Relaxed crystal structures

PdSe6Cl2 (P21/c), relaxed in r2SCAN+rVV10:
{"group": "P2_1/c", "cell": {"a": 4.292, "b": 8.493, "c": 12.96, "beta": 99.42}, "sites": [["Pd", "2a", 0, 0, 0], ["Se", "4e", 0.0243, 0.1346, 0.3581], ["Se", "4e", 0.1828, 0.7308, 0.9929], ["Se", "4e", 0.1805, 0.12, 0.6487], ["Cl", "4e", 0.3787, 0.0302, 0.1478]]}

PdSeCl (C2/m), relaxed in r2SCAN+rVV10:
{"group": "C2/m", "cell": {"a": 7.612, "b": 3.472, "c": 10.109, "beta": 91.68}, "sites": [["Pd", "4i", 0.537, 0, 0.2269], ["Se", "4i", 0.903, 0, 0.0957], ["Cl", "4i", 0.1569, 0, 0.365]]}

PdSeS (C2/m), relaxed in r2SCAN+rVV10:
{"group": "C2/m", "cell": {"a": 7.267, "b": 3.566, "c": 9.011, "beta": 96.68}, "sites": [["Pd", "4i", 0.5031, 0, 0.2614], ["Se", "4i", 0.1211, 0, 0.1093], ["S", "4i", 0.9013, 0, 0.4048]]}

Pd3Se3SCl2 (Cm), relaxed in r2SCAN+rVV10:
{"group": "Cm", "cell": {"a": 7.468, "b": 3.5, "c": 14.621, "beta": 90.78}, "sites": [["Pd", "2a", 0.5, 0, 0], ["Pd", "2a", 0.4431, 0, 0.3177], ["Pd", "2a", 0.5534, 0, 0.6968], ["Se", "2a", 0.8641, 0, 0.0938], ["Se", "2a", 0.0709, 0, 0.2269], ["Se", "2a", 0.9274, 0, 0.7882], ["S", "2a", 0.1198, 0, 0.9117], ["Cl", "2a", 0.832, 0, 0.4134], ["Cl", "2a", 0.165, 0, 0.6012]]}
